Relaxed crystal structures

Ba3TaAs3Se (R3m), relaxed in r2SCAN+rVV10:
{"group": "R3m", "cell": {"a": 11.632, "c": 6.527}, "sites": [["Ba", "9b", 0.1592, -0.1592, 0.3333], ["Ta", "3a", 0, 0, -0.0486], ["As", "9b", 0.1172, -0.1172, -0.1584], ["Se", "3a", 0, 0, 0.3299]]}

Ba2TaAs3 (Cmcm), relaxed in r2SCAN+rVV10:
{"group": "Cmcm", "cell": {"a": 12.877, "b": 9.134, "c": 5.756}, "sites": [["Ba", "8g", 0.1458, 0.1691, 0.25], ["Ta", "4c", 0, 0.5844, 0.25], ["As", "4c", 0, 0.8534, 0.25], ["As", "8e", 0.3442, 0, 0]]}

Ba2TaAs3 (C2/c), relaxed in r2SCAN+rVV10:
{"group": "C2/c", "cell": {"a": 7.107, "b": 13.737, "c": 15.833, "beta": 87.81}, "sites": [["Ba", "8f", 0.7703, 0.2, 0.3427], ["Ba", "8f", 0.7548, 0.8936, 0.427], ["Ta", "8f", 0.733, 0.9945, 0.161], ["As", "4e", 0, 0.9712, 0.25], ["As", "4e", 0, 0.4022, 0.25], ["As", "8f", 0.6993, 0.1668, 0.1319], ["As", "8f", 0.7694, 0.8994, 0.0341]]}

Ba2TaAs3 (Pnma), no spin, relaxed in r2SCAN+rVV10:
{"group": "Pnma", "cell": {"a": 12.687, "b": 4.404, "c": 13.475}, "sites": [["Ba", "4c", 0.1653, 0.25, 0.4778], ["Ba", "4c", 0.515, 0.25, 0.6685], ["Ta", "4c", 0.2532, 0.25, 0.1966], ["As", "4c", 0.1425, 0.25, 0.0522], ["As", "4c", 0.4339, 0.25, 0.1425], ["As", "4c", 0.2794, 0.25, 0.7863]]}

Ba2TaAs3 (Pnma), relaxed in r2SCAN+rVV10:
{"group": "Pnma", "cell": {"a": 12.684, "b": 4.405, "c": 13.475}, "sites": [["Ba", "4c", 0.1652, 0.25, 0.478], ["Ba", "4c", 0.5149, 0.25, 0.6685], ["Ta", "4c", 0.2532, 0.25, 0.1968], ["As", "4c", 0.1425, 0.25, 0.0523], ["As", "4c", 0.4339, 0.25, 0.1427], ["As", "4c", 0.2794, 0.25, 0.7864]]}

Ba2TaAs3 (Pnma), relaxed in r2SCAN+rVV10:
{"group": "Pnma", "cell": {"a": 9.337, "b": 4.496, "c": 17.763}, "sites": [["Ba", "4c", 0.425, 0.25, 0.7155], ["Ba", "4c", 0.2637, 0.25, 0.4528], ["Ta", "4c", 0.3642, 0.25, 0.1315], ["As", "4c", 0.3185, 0.25, 0.265], ["As", "4c", 0.1297, 0.25, 0.0741], ["As", "4c", 0.0189, 0.25, 0.6004]]}

Ba2NbAs3 (Pnma), relaxed in r2SCAN+rVV10:
{"group": "Pnma", "cell": {"a": 12.676, "b": 4.427, "c": 13.46}, "sites": [["Ba", "4c", 0.1657, 0.25, 0.478], ["Ba", "4c", 0.5147, 0.25, 0.6692], ["Nb", "4c", 0.253, 0.25, 0.1974], ["As", "4c", 0.1422, 0.25, 0.0525], ["As", "4c", 0.4339, 0.25, 0.1424], ["As", "4c", 0.2794, 0.25, 0.7871]]}

Ba2NbAs3 (Pnma), no spin, relaxed in r2SCAN+rVV10:
{"group": "Pnma", "cell": {"a": 9.318, "b": 4.523, "c": 17.744}, "sites": [["Ba", "4c", 0.4239, 0.25, 0.7157], ["Ba", "4c", 0.2632, 0.25, 0.4532], ["Nb", "4c", 0.3654, 0.25, 0.1312], ["As", "4c", 0.3196, 0.25, 0.2651], ["As", "4c", 0.1293, 0.25, 0.0743], ["As", "4c", 0.018, 0.25, 0.6003]]}

Ba2VAs3 (Pnma), relaxed in r2SCAN:
{"group": "Pnma", "cell": {"a": 9.312, "b": 4.444, "c": 17.617}, "sites": [["Ba", "4c", 0.4252, 0.25, 0.7153], ["Ba", "4c", 0.252, 0.25, 0.4519], ["V", "4c", 0.3583, 0.25, 0.1326], ["As", "4c", 0.318, 0.25, 0.2609], ["As", "4c", 0.1365, 0.25, 0.075], ["As", "4c", 0.0361, 0.25, 0.6049]]}

Ba2TaSb3 (Pnma), relaxed in r2SCAN:
{"group": "Pnma", "cell": {"a": 9.855, "b": 4.828, "c": 18.958}, "sites": [["Ba", "4c", 0.4207, 0.25, 0.7156], ["Ba", "4c", 0.2578, 0.25, 0.4557], ["Ta", "4c", 0.3634, 0.25, 0.1345], ["Sb", "4c", 0.3182, 0.25, 0.2706], ["Sb", "4c", 0.1229, 0.25, 0.0747], ["Sb", "4c", 0.0175, 0.25, 0.6021]]}

Ba2NbAs3 (Pnma), relaxed in r2SCAN+rVV10:
{"group": "Pnma", "cell": {"a": 9.317, "b": 4.524, "c": 17.744}, "sites": [["Ba", "4c", 0.4238, 0.25, 0.7157], ["Ba", "4c", 0.2632, 0.25, 0.4532], ["Nb", "4c", 0.3655, 0.25, 0.1312], ["As", "4c", 0.3197, 0.25, 0.265], ["As", "4c", 0.1294, 0.25, 0.0743], ["As", "4c", 0.0179, 0.25, 0.6003]]}

BaThAs2 (R-3m), relaxed in r2SCAN:
{"group": "R-3m", "cell": {"a": 4.429, "c": 22.63}, "sites": [["Th", "3a", 0, 0, 0], ["Ba", "3b", 0, 0, 0.5], ["As", "6c", 0, 0, 0.2624]]}

BaThAs2 (P63/mmc), relaxed in r2SCAN:
{"group": "P6_3/mmc", "cell": {"a": 4.409, "c": 15.154}, "sites": [["Th", "2a", 0, 0, 0], ["Ba", "2d", "1/3", "2/3", 0.75], ["As", "4f", "1/3", "2/3", 0.1064]]}

Ba2ThAs2Se (R-3m), relaxed in r2SCAN+rVV10:
{"group": "R-3m", "cell": {"a": 4.431, "c": 34.625}, "sites": [["Th", "3a", 0, 0, 0], ["Se", "3b", 0, 0, 0.5], ["As", "6c", 0, 0, 0.3792], ["Ba", "6c", 0, 0, 0.2248]]}

Ba2ThAs2Se (P-3m1), relaxed in r2SCAN+rVV10:
{"group": "P-3m1", "cell": {"a": 4.477, "c": 11.385}, "sites": [["Th", "1a", 0, 0, 0], ["Se", "1b", 0, 0, 0.5], ["As", "2d", "1/3", "2/3", 0.1381], ["Ba", "2d", "1/3", "2/3", 0.6736]]}

Ba2PaAs3 (C2/m), relaxed in r2SCAN+rVV10:
{"group": "C2/m", "cell": {"a": 7.685, "b": 13.291, "c": 7.888, "beta": 109.04}, "sites": [["Ba", "2b", 0, 0.5, 0], ["Ba", "2c", 0, 0, 0.5], ["Ba", "4h", 0, 0.3405, 0.5], ["Pa", "4g", 0, 0.1677, 0], ["As", "4i", 0.2002, 0, 0.2074], ["As", "8j", 0.2559, 0.3152, 0.211]]}
